Relaxed structures: amorphous Lu0.6P0.4O1.16N0.5 on 4H-SiC

The learned potential PET-MAD made the insulator by melting and quenching. DFT then relaxed each cell, the stacks only partly.

A cell of the glass alone (Lu24N20O46P16), relaxed in r2SCAN:
106
Lattice="11.5145 0.085 -0.0349 0.085 11.5652 -0.1012 -0.0349 -0.1012 11.0578" pbc="T T T"
Lu 7.723 6.457 0.02
O 11.569 8.316 -0.013
O 4.864 3.551 0.185
P 1.365 3.921 0.207
Lu 1.2 1.185 0.55
N 0.048 3.053 0.502
O 1.474 5.398 0.522
O 7.414 4.391 0.62
N 5.086 10.84 0.68
Lu 9.424 3.447 0.823
P 3.933 2.603 0.921
Lu 10.191 9.723 0.885
O 3.684 7.741 1.085
N 2.451 3.097 1.193
O 9.582 5.666 1.268
Lu 1.486 7.409 1.3
N 8.485 11.016 1.273
O 8.664 8.198 1.455
O 0.08 11.257 1.496
N 8.103 2.011 1.98
O 6.788 6.833 2.147
O 2.4 11.532 2.064
N 4.605 2.062 2.249
Lu 6.306 3.6 2.337
P 8.052 0.454 2.541
P 1.11 10.835 2.648
N 0.063 6.257 2.714
P 8.007 7.668 2.735
P 10.055 5.745 2.77
Lu 4.624 6.941 2.805
N 1.172 9.258 2.774
Lu 4.726 11.459 2.761
O 4.639 4.83 3.088
O 6.7 0.182 3.268
O 2.418 6.687 3.383
N 10.018 4.32 3.462
N 9.08 6.825 3.597
O 9.117 0.455 3.739
O 7.476 8.686 3.724
Lu 3.337 3.306 3.763
P 1.13 5.914 3.839
O 0.577 0.011 4.013
Lu 8.853 2.662 4.128
O 1.445 4.41 4.077
N 4.351 8.654 4.218
O 6.896 3.363 4.434
O 3.494 0.655 4.594
Lu 2.072 8.584 4.672
O 0.734 6.504 5.179
Lu 10.461 0.107 5.41
Lu 11.173 4.266 5.581
Lu 8.509 8.173 5.569
O 3.982 3.293 5.731
P 4.752 8.942 5.738
N 10.249 2.343 5.788
O 0.38 9.761 5.84
O 8.947 10.2 5.933
P 3.793 0.269 6.057
O 6.256 9.217 6.054
O 5.327 0.613 6.233
Lu 6.051 2.71 6.236
N 3.753 10.194 6.228
O 9.681 5.507 6.598
N 4.355 7.683 6.737
Lu 7.232 11.045 6.837
O 10.566 8.047 7.038
N 1.745 8.101 7.02
O 7.6 1.512 7.133
O 7.506 6.62 7.05
P 0.311 8.842 7.069
N 2.871 0.915 7.176
O 1.254 4.075 7.207
P 8.556 5.586 7.612
Lu 3.11 3.032 7.674
O 7.849 4.213 7.744
P 3.088 7.562 7.747
Lu 9.409 2.363 7.832
O 10.527 0.393 7.899
Lu 5.433 5.827 7.865
O 5.178 3.653 8.052
Lu 2.56 10.6 8.145
O 3.269 6.128 8.25
N 0.296 9.646 8.485
O 10.81 3.748 8.624
P 0.675 4.308 8.657
O 0.513 5.804 8.893
N 7.501 10.471 8.948
P 11.23 11.161 8.949
O 9.015 6.082 9.015
O 3.23 8.535 8.977
Lu 10.776 7.474 9.252
O 4.281 10.916 9.369
O 0.947 0.191 9.601
N 1.758 3.609 9.645
O 6.264 5.577 9.679
P 7.596 9.125 9.683
Lu 6.524 3.451 9.839
O 8.55 2.397 10.001
O 9.019 8.619 10.002
O 10.248 11.094 10.123
O 5.925 1.093 10.245
N 6.506 8.182 10.207
Lu 8.029 0.444 10.631
P 4.766 0.158 10.655
Lu 4.523 8.86 10.707
O 3.565 1.247 10.926

A cell of the glass alone (Lu24N20O46P16), relaxed in r2SCAN:
106
Lattice="11.2068 0.0487 0.5441 0.0487 11.8266 0.3248 0.5441 0.3248 11.0916" pbc="T T T"
P 1.591 2.012 0.146
P 0.568 4.537 0.221
N 3.912 10.611 0.736
Lu 3.756 3.618 1.018
O 1.878 4.828 1
N 4.785 1.429 1.206
Lu 9.221 2.826 1.201
O 7.116 2.475 1.368
N 10.404 4.897 1.586
O 2.055 2.257 1.679
Lu 5.952 10.872 1.74
P 6.704 5.35 1.767
N 10.895 10.855 1.817
P 6.01 1.839 2.199
O 6.544 6.803 2.229
Lu 3.037 0.4 2.304
N 5.427 4.46 2.311
Lu 2.969 9.06 2.331
N 8.069 4.731 2.424
O 0.746 8.636 2.472
O 7.66 9.87 2.469
P 0.216 10.141 2.635
P 9.532 5.381 2.806
Lu 8.951 11.532 2.765
O 9.579 1.732 2.937
N 6.548 0.583 3.07
N 5.486 3.186 3.147
O 9.544 6.904 3.063
O 1.592 10.762 3.058
O 4.42 10.525 3.252
Lu 7.733 8.111 3.537
O 3.675 7.857 3.924
O 0.683 5.922 4.078
O 3.642 1 4.235
N 10.239 10.227 4.235
N 9.692 4.633 4.273
Lu 7.235 4.019 4.409
O 6 8.754 4.526
Lu 10.874 7.908 4.808
Lu 10.033 2.179 4.919
Lu 3.972 2.873 5.033
P 4.635 8.291 5.008
Lu 5.277 11.444 5.043
O 5.211 4.651 5.309
P 10.858 5.102 5.327
O 7.111 6.108 5.339
O 8.834 8.232 5.507
O 8.137 2.627 5.616
O 0.835 8.735 5.853
O 4.137 9.491 5.875
N 11.325 3.715 5.957
O 5.47 1.639 6.137
P 5.746 5.833 6.098
N 4.809 7.11 6.136
O 9.862 0.558 6.309
P 1.513 3.443 6.289
Lu 9.272 10.223 6.389
O 10.284 6.066 6.469
O 1.677 11.026 6.737
P 1.18 9.632 7.048
Lu 7.73 1.144 7.099
O 1.15 2.205 7.146
N 7.312 10.891 7.091
Lu 8.128 6.863 7.236
O 4.07 3.293 7.335
O 1.534 4.675 7.327
O 6.227 5.437 7.508
P 4.986 2.053 7.612
Lu 4.384 8.55 7.844
O 2.133 8.84 8.006
Lu 11.278 0.488 8.051
O 4.136 0.895 8.125
O 8.997 8.604 8.139
N 10.96 10.045 8.34
N 6.247 2.336 8.522
O 6.435 7.932 8.633
O 8.838 5.441 8.719
Lu 10.951 5.739 8.766
O 9.081 0.685 8.891
Lu 3.251 4.696 8.95
O 3.722 6.924 9.067
Lu 7.248 9.911 9.125
P 10.069 9.034 9.216
Lu 7.095 4.226 9.406
O 4.837 10.046 9.4
O 10.915 7.806 9.61
N 1.234 5.658 9.922
O 8.517 2.715 10.112
Lu 2.047 7.9 10.082
Lu 4.598 1.017 10.227
P 8.494 1.158 10.246
O 5.12 4.899 10.23
N 3.325 2.925 10.329
O 9.224 9.679 10.278
O 7.162 0.348 10.407
Lu 5.573 7.009 10.425
O 11.605 12.021 10.441
O 1.807 10.041 10.702
P 4.797 9.681 10.948
N 0.784 3.213 11.047
N 2.254 0.718 11.128
P 1.18 11.397 11.054
O 6.341 9.313 11.162
O 7.307 5.725 11.305
N 3.975 8.352 11.368
O 9.338 0.915 11.5

A cell of the glass alone (Lu24N20O46P16), relaxed in r2SCAN:
106
Lattice="11.2444 0.2388 0.297 0.2388 11.7904 -0.0827 0.297 -0.0827 11.1184" pbc="T T T"
N 2.379 11.65 -0.006
O 10.224 5.027 0.239
N 2.198 2.584 0.324
O 6.748 10.328 0.314
P 6.758 2.202 0.443
N 11.02 11.016 0.421
O 9.235 8.898 0.532
Lu 8.827 11.097 0.646
Lu 4.987 6.946 0.723
P 1.167 10.811 0.804
N 1.916 9.232 0.919
O 5.424 1.585 0.976
O 5.064 4.869 1.043
O 2.027 4.839 1.342
O 6.769 7.929 1.278
Lu 1.265 6.879 1.362
O 7.313 3.162 1.525
P 1.727 3.344 1.626
Lu 9.321 4.075 1.822
O 4.635 10.938 1.967
N 0.184 3.147 2.081
Lu 8.757 7.621 2.231
O 1.225 11.208 2.291
Lu 6.435 9.764 2.436
O 8.119 5.559 2.53
O 3.149 7.389 2.577
O 7.967 11.267 2.62
O 2.69 2.869 2.766
Lu 6.207 4.655 2.827
O 10.787 6.925 2.803
Lu 4.402 1.156 3.061
O 5.412 6.61 3.118
Lu 2.862 10.042 3.117
P 4.151 7.189 3.768
O 8.116 8.786 3.869
P 11.214 3.294 3.978
N 4.987 3.252 4.149
O 3.135 0.048 4.182
O 0.361 1.735 4.232
N 9.629 3.608 4.183
N 4.39 8.71 4.239
O 0.742 4.251 4.337
O 6.181 1.124 4.589
Lu 2.924 3.946 4.743
Lu 8.026 11.398 4.696
Lu 10.893 6.413 4.822
O 6.151 10.326 4.763
N 3.713 6.144 4.891
O 7.344 3.321 5.043
P 5.857 2.508 5.249
Lu 1.518 0.467 5.396
P 8.844 2.891 5.395
N 1.389 7.231 5.376
O 10.522 8.733 5.397
N 1.563 9.919 5.385
P 5.277 9.292 5.486
N 9.092 1.286 5.57
P 0.656 8.672 5.785
O 2.564 2.342 5.943
O 9.186 6.376 5.958
Lu 8.38 8.391 6.04
P 2.703 6.578 6.116
O 6.128 8.141 6.075
O 2.287 5.131 6.601
O 4.478 9.962 6.577
N 5.477 2.462 6.778
O 8.197 10.55 6.869
N 9.155 3.214 6.998
P 9.574 1.54 7.188
O 0.489 8.606 7.34
N 11.128 1.254 7.413
N 3.304 7.318 7.387
O 2.284 0.203 7.487
Lu 2.575 9.633 7.482
Lu 3.449 2.301 7.773
Lu 9.052 5.701 7.923
Lu 5.906 6.747 7.926
O 7.031 4.932 8.023
O 7.874 7.603 8.015
N 8.494 0.968 8.217
Lu 7.093 2.851 8.17
P 0.892 0.474 8.262
P 8.178 11.167 8.364
O 0.776 10.859 8.584
Lu 2.147 5.8 8.749
N 11.225 5.487 8.836
O 6.721 11.382 8.864
O 3.566 4.175 9.035
N 1.309 1.556 9.359
N 9.042 10.263 9.357
O 2.124 8.86 9.486
O 3.878 1.311 9.829
O 6.009 7.102 9.929
Lu 11.034 9.416 9.915
O 9.305 6.659 10.047
P 10.702 5.985 10.23
O 6.557 2.899 10.301
Lu 7.827 8.412 10.26
P 2.396 1.196 10.498
O 0.515 6.809 10.498
O 4.395 9.281 10.514
P 3.012 8.672 10.71
Lu 4.404 3.483 10.821
Lu 5.322 11.222 10.826
O 3.214 7.109 10.856
O 8.151 1.18 11.198

A cell of the glass alone (Lu24N20O46P16), relaxed in r2SCAN:
106
Lattice="11.5069 0.2898 0.0431 0.2898 11.6968 0.2151 0.0431 0.2151 11.3006" pbc="T T T"
O 2.73 0.193 0.179
Lu 10.93 3.595 0.241
N 6.354 6.948 0.296
O 1.638 7.142 0.402
P 4.85 6.403 0.593
P 2.644 8.196 0.823
Lu 7.574 4.687 0.851
N 8.326 2.497 1.125
O 4.857 5.138 1.422
N 3.981 7.52 1.398
N 8.488 6.774 1.521
P 7.102 7.576 1.633
Lu 9.476 10.033 1.643
Lu 0.475 5.75 1.809
O 0.8 0.255 1.922
O 7.364 9.074 1.903
O 2.079 9.158 1.911
O 0.27 3.564 2.068
Lu 3.027 11.099 2.27
N 10.639 8.084 2.383
N 7.626 0.269 2.583
P 8.116 1.958 2.555
P 9.531 6.993 2.801
O 6.263 7.129 2.867
P 6.159 0.654 3.017
N 6.285 2.233 3.077
O 7.04 4.562 3.077
N 10.071 5.551 3.192
O 5.186 11.574 3.196
O 10.759 10.885 3.255
N 1.872 6.474 3.441
Lu 4.189 6.386 3.458
P 0.411 11.599 3.472
O 8.932 2.429 3.708
P 6.062 3.708 3.897
O 4.629 4.154 3.922
Lu 0.547 8.458 3.921
Lu 10.911 3.598 4.039
O 8.698 7.527 4.035
O 11.31 1.432 4.087
N 1.601 10.695 4.233
Lu 6.774 8.43 4.627
O 4.649 8.12 4.653
Lu 8.31 5.377 4.875
P 1.63 5.975 4.948
O 1.205 4.41 5.109
N 6.783 3.635 5.31
O 3.102 5.91 5.608
N 0.608 6.904 5.729
P 1.372 10.443 5.845
O 9.877 4.476 5.88
N 6.964 6.752 5.973
O 11.564 9.905 5.967
O 7.313 9.874 6.195
O 5.952 1.42 6.304
O 2.43 9.415 6.322
O 3.352 1.241 6.493
P 6.15 2.899 6.581
Lu 3.912 7.892 6.6
Lu 2.727 3.784 6.688
N 1.298 11.715 6.748
O 4.834 3.649 7.009
Lu 11.184 5.583 7.142
P 2.104 0.806 7.296
P 6.929 6.787 7.548
P 6.89 9.569 7.645
N 5.246 9.586 7.719
O 6.989 3.122 7.821
Lu 0.682 8.327 7.78
N 1.568 2.241 7.85
O 1.599 5.032 7.892
O 5.34 6.703 8
Lu 5.267 11.882 8.008
N 7.472 8.174 8.219
N 7.69 5.705 8.431
O 10.677 7.155 8.479
O 2.675 7.664 8.529
O 10.836 3.644 8.619
N 7.483 10.73 8.706
O 3.037 11.781 8.785
P 0.36 2.237 8.966
Lu 8.682 3.812 8.953
Lu 5.461 4.637 8.997
O 11.654 10.106 9.15
N 11.351 1.115 9.352
O 5.173 1.372 9.542
O 8.623 1.768 9.522
O 3.547 3.994 9.603
Lu 4.589 8.463 9.556
Lu 9.914 11.508 9.6
Lu 8.95 7.118 9.712
Lu 2.151 5.688 9.809
Lu 3.159 1.898 10.019
O 1.088 2.791 10.257
P 7.399 10.18 10.272
O 6.705 3.875 10.503
O 4.3 6.388 10.47
O 8.542 9.153 10.541
O 5.976 9.785 10.605
Lu 1.223 10.903 10.604
Lu 6.991 1.744 10.692
O 9.242 5.012 10.729
O 2.995 9.31 10.893
O 0.487 5.259 11.086
O 7.9 11.343 11.183
O 10.754 11.021 11.517

A periodic stack with two interfaces, and hydrogen caps where the channel is cut (C120H24Lu23N22O51P15Si120), relaxed in r2SCAN:
375
Lattice="9.2284 5.328 0 -9.2284 5.328 0 0 0 44.6751" pbc="T T T"
Si -1.518 2.662 0.03
Si -0.06 5.346 0.039
Si 6.168 5.365 0.005
Si 1.512 2.681 0.302
Si 4.618 2.687 0.34
C 0.016 1.735 0.629
C 3.07 1.792 0.626
C -4.64 4.452 0.572
C 1.528 4.457 0.634
C 4.606 4.466 0.628
C -3.08 7.098 0.608
C -0.035 7.136 0.607
C 3.086 7.104 0.603
C -1.543 9.764 0.587
C 1.531 9.769 0.587
C -3.054 1.777 0.665
C -1.56 4.438 0.671
Si -3.074 1.782 2.51
Si -0.002 1.762 2.538
Si -4.623 4.43 2.462
Si -1.553 4.437 2.518
Si 1.534 4.449 2.543
Si 4.615 4.453 2.547
Si -3.068 7.1 2.535
Si -0.01 7.121 2.487
Si 3.081 7.109 2.481
Si -1.527 9.764 2.481
Si 1.539 9.759 2.473
Si -6.153 7.096 2.574
C -1.538 0.888 3.142
C 1.538 0.888 3.142
C -6.152 3.552 3.142
C -3.076 3.552 3.142
C 0 3.552 3.142
C 3.076 3.552 3.142
C 6.152 3.552 3.142
C -4.614 6.216 3.142
C -1.538 6.216 3.142
C 1.538 6.216 3.142
C 4.614 6.216 3.142
C 0 8.88 3.142
Si -1.538 0.888 5.036
Si 1.538 0.888 5.036
Si -6.152 3.552 5.036
Si -3.076 3.552 5.036
Si 0 3.552 5.036
Si 3.076 3.552 5.036
Si 6.152 3.552 5.036
Si -4.614 6.216 5.036
Si -1.538 6.216 5.036
Si 1.538 6.216 5.036
Si 4.614 6.216 5.036
Si 0 8.88 5.036
C -3.076 1.776 5.666
C 0 1.776 5.666
C 3.076 1.776 5.666
C -7.69 4.44 5.666
C -4.614 4.44 5.666
C -1.538 4.44 5.666
C 1.538 4.44 5.666
C 4.614 4.44 5.666
C 7.69 4.44 5.666
C -3.076 7.104 5.666
C 0 7.104 5.666
C 3.076 7.104 5.666
Si -3.076 1.776 7.554
Si 0 1.776 7.554
Si 3.076 1.776 7.554
Si -7.69 4.44 7.554
Si -4.614 4.44 7.554
Si -1.538 4.44 7.554
Si 1.538 4.44 7.554
Si 4.614 4.44 7.554
Si 7.69 4.44 7.554
Si -3.076 7.104 7.554
Si 0 7.104 7.554
Si 3.076 7.104 7.554
C 0 0 8.178
C -4.614 2.664 8.178
C -1.538 2.664 8.178
C 1.538 2.664 8.178
C 4.614 2.664 8.178
C -6.152 5.328 8.178
C -3.076 5.328 8.178
C 0 5.328 8.178
C 3.076 5.328 8.178
C 6.152 5.328 8.178
C -1.538 7.992 8.178
C 1.538 7.992 8.178
Si 0 0 10.071
Si -4.614 2.664 10.071
Si -1.538 2.664 10.071
Si 1.538 2.664 10.071
Si 4.614 2.664 10.071
Si -6.152 5.328 10.071
Si -3.076 5.328 10.071
Si 0 5.328 10.071
Si 3.076 5.328 10.071
Si 6.152 5.328 10.071
Si -1.538 7.992 10.071
Si 1.538 7.992 10.071
C -3.076 1.776 10.702
C 0 1.776 10.702
C 3.076 1.776 10.702
C -7.69 4.44 10.702
C -4.614 4.44 10.702
C -1.538 4.44 10.702
C 1.538 4.44 10.702
C 4.614 4.44 10.702
C 7.69 4.44 10.702
C -3.076 7.104 10.702
C 0 7.104 10.702
C 3.076 7.104 10.702
H -3.076 1.776 11.772
H 0 1.776 11.772
H 3.076 1.776 11.772
H -7.69 4.44 11.772
H -4.614 4.44 11.772
H -1.538 4.44 11.772
H 1.538 4.44 11.772
H 4.614 4.44 11.772
H 7.69 4.44 11.772
H -3.076 7.104 11.772
H 0 7.104 11.772
H 3.076 7.104 11.772
H -3.076 1.776 15.632
H 0 1.776 15.632
H 3.076 1.776 15.632
H -7.69 4.44 15.632
H -4.614 4.44 15.632
H -1.538 4.44 15.632
H 1.538 4.44 15.632
H 4.614 4.44 15.632
H 7.69 4.44 15.632
H -3.076 7.104 15.632
H 0 7.104 15.632
H 3.076 7.104 15.632
C -3.076 1.776 16.702
C 0 1.776 16.702
C 3.076 1.776 16.702
C -7.69 4.44 16.702
C -4.614 4.44 16.702
C -1.538 4.44 16.702
C 1.538 4.44 16.702
C 4.614 4.44 16.702
C 7.69 4.44 16.702
C -3.076 7.104 16.702
C 0 7.104 16.702
C 3.076 7.104 16.702
Si 0 0 17.333
Si -4.614 2.664 17.333
Si -1.538 2.664 17.333
Si 1.538 2.664 17.333
Si 4.614 2.664 17.333
Si -6.152 5.328 17.333
Si -3.076 5.328 17.333
Si 0 5.328 17.333
Si 3.076 5.328 17.333
Si 6.152 5.328 17.333
Si -1.538 7.992 17.333
Si 1.538 7.992 17.333
C 0 0 19.227
C -4.614 2.664 19.227
C -1.538 2.664 19.227
C 1.538 2.664 19.227
C 4.614 2.664 19.227
C -6.152 5.328 19.227
C -3.076 5.328 19.227
C 0 5.328 19.227
C 3.076 5.328 19.227
C 6.152 5.328 19.227
C -1.538 7.992 19.227
C 1.538 7.992 19.227
Si -3.076 1.776 19.85
Si 0 1.776 19.85
Si 3.076 1.776 19.85
Si -7.69 4.44 19.85
Si -4.614 4.44 19.85
Si -1.538 4.44 19.85
Si 1.538 4.44 19.85
Si 4.614 4.44 19.85
Si 7.69 4.44 19.85
Si -3.076 7.104 19.85
Si 0 7.104 19.85
Si 3.076 7.104 19.85
C -3.076 1.776 21.738
C 0 1.776 21.738
C 3.076 1.776 21.738
C -7.69 4.44 21.738
C -4.614 4.44 21.738
C -1.538 4.44 21.738
C 1.538 4.44 21.738
C 4.614 4.44 21.738
C 7.69 4.44 21.738
C -3.076 7.104 21.738
C 0 7.104 21.738
C 3.076 7.104 21.738
Si -1.538 0.888 22.369
Si 1.538 0.888 22.369
Si -6.152 3.552 22.369
Si -3.076 3.552 22.369
Si 0 3.552 22.369
Si 3.076 3.552 22.369
Si 6.152 3.552 22.369
Si -4.614 6.216 22.369
Si -1.538 6.216 22.369
Si 1.538 6.216 22.369
Si 4.614 6.216 22.369
Si 0 8.88 22.369
C -1.538 0.888 24.262
C 1.538 0.888 24.262
C -6.152 3.552 24.262
C -3.076 3.552 24.262
C 0 3.552 24.262
C 3.076 3.552 24.262
C 6.152 3.552 24.262
C -4.614 6.216 24.262
C -1.538 6.216 24.262
C 1.538 6.216 24.262
C 4.614 6.216 24.262
C 0 8.88 24.262
Si -3.067 1.772 24.875
Si -0.006 1.775 24.928
Si 3.068 1.779 24.903
Si -7.689 4.447 24.883
Si -4.612 4.439 24.879
Si -1.542 4.436 24.918
Si 1.534 4.438 24.908
Si 4.611 4.448 24.9
Si -3.077 7.104 24.873
Si 0.002 7.101 24.871
Si 3.081 7.092 24.877
Si -1.525 9.756 24.88
C -7.671 4.447 26.743
C 0.014 7.093 26.735
C 6.175 7.083 26.747
C 3.063 1.786 26.785
C -4.603 4.424 26.765
C 1.517 4.428 26.805
C 4.619 4.46 26.804
C -3.08 7.108 26.75
C 3.093 7.072 26.757
C -1.495 9.721 26.771
C -0.026 1.766 26.85
C -1.559 4.439 26.858
Si 6.223 5.303 27.336
Si -1.516 7.938 27.344
Si 1.568 7.99 27.334
Si 4.628 7.957 27.301
Si 4.603 2.661 27.393
Si -6.135 5.338 27.396
Si -0.002 5.346 27.421
Si 3.036 5.315 27.444
Si -3.116 5.361 27.376
Si 0.038 10.624 27.43
Si -1.572 2.648 27.507
Si 1.518 2.648 27.484
O 1.658 7.966 28.915
O 4.657 2.741 28.993
O 6.433 5.231 28.975
O -6.05 5.327 28.994
O -3.253 5.608 29.038
O -1.469 7.704 29.043
O 4.741 7.866 28.97
O 1.408 2.727 29.104
O 2.961 5.204 29.114
O 0.088 10.546 29.073
N -0.035 5.494 29.157
N -1.831 2.56 29.26
P -3.266 2.709 29.953
Lu 4.785 4.475 29.984
P -0.732 6.674 29.958
Lu -7.258 4.196 30.162
Lu 1.329 4.276 30.422
Lu 7.882 5.841 30.537
P -3.424 5.533 30.584
N -3.67 3.974 30.889
O 0.155 7.428 30.912
N -1.84 5.959 31.043
O 5.825 6.868 30.992
O -3.099 8.814 31.444
N -4.374 6.444 31.485
O 0.457 10.115 31.654
O 2.856 8.403 31.849
N 3.643 3.554 31.94
P -4.14 7.922 32.145
O -0.312 4.165 32.189
O 2.128 5.553 32.257
P -1.316 5.311 32.518
Lu -4.523 2.776 32.699
P 3.486 4.99 32.653
Lu 1.031 7.903 32.755
P 0.299 0.245 33.027
O 1.118 1.536 33.059
N 7.989 5.993 33.063
O -2.515 4.665 33.223
N 4.56 5.853 33.302
N -0.681 6.494 33.38
O -3.882 7.769 33.633
O 0.843 9.801 34.019
Lu -0.464 2.748 34.176
Lu -4.165 5.686 34.431
O -5.191 3.737 34.47
Lu 6.422 5.594 34.625
O 1.137 7.237 34.892
O -2.365 2.266 35.018
P -0.215 6.42 34.954
O -6.095 6.327 35.145
O -0.016 4.913 35.279
Lu 2.296 9.073 35.683
N -1.262 7.166 35.905
N 0.765 2.099 35.981
O 7.753 4.563 36.04
O -3.197 4.92 36.041
O 4.909 6.144 36.151
P 2.26 1.521 36.295
O 2.544 5.295 36.575
Lu -3.564 2.915 36.754
P -1.358 8.505 36.83
O -7.282 5.47 37.051
P 3.68 6.154 37.117
O 3.014 2.53 37.174
Lu 0.978 4.037 37.177
N 3.263 7.717 37.265
Lu -0.201 0.496 37.489
O 0.077 8.798 37.502
Lu -2.565 6.055 37.664
N -2.622 8.285 37.754
N -1.958 1.87 38.041
N -0.556 5.33 38.127
O -4.355 4.638 38.33
O 4.194 5.513 38.432
Lu 4.721 3.443 38.803
O 0.911 2.759 39.026
Lu 1.884 8.062 38.994
P -1.861 1.291 39.494
P -5.122 5.14 39.571
O -4.894 6.696 39.621
P -0.654 5.672 39.652
N 8.58 5.603 39.8
N -6.629 4.667 39.855
O -2.111 6.131 40.011
O 0.255 6.911 40.056
O 2.195 4.556 40.234
P 1.019 3.562 40.331
O 2.94 7.197 40.646
N -0.331 4.433 40.661
N 6.387 6.88 40.665
N 5.495 3.732 40.807
O -4.271 4.682 40.817
Lu -7.96 5.936 41.366
O 1.256 2.648 41.536
Lu 4.567 5.839 41.459
Lu -3.491 6.928 41.496
Lu 7.373 4.524 41.63
Lu -2.564 3.508 41.779
Lu 1.348 6.059 41.8
Lu -5.951 3.586 41.93
N -4.371 2.594 42.895
N -6.361 5.582 42.87
O -1.829 8.03 42.923
O -0.094 10.568 42.936
O 3.05 5.287 43.017
O -3.002 5.381 43.028
O 1.586 7.939 43.007
O -1.333 2.625 43.134
O 6.061 5.326 43.079
O -0.027 5.37 43.145
Si -6.189 5.352 44.526
Si -4.554 2.648 44.568
Si -3.086 5.3 44.646
Si 3.066 5.348 44.642
Si -1.574 8.004 44.553
Si 1.534 7.985 44.645
Si -0.001 10.614 44.58
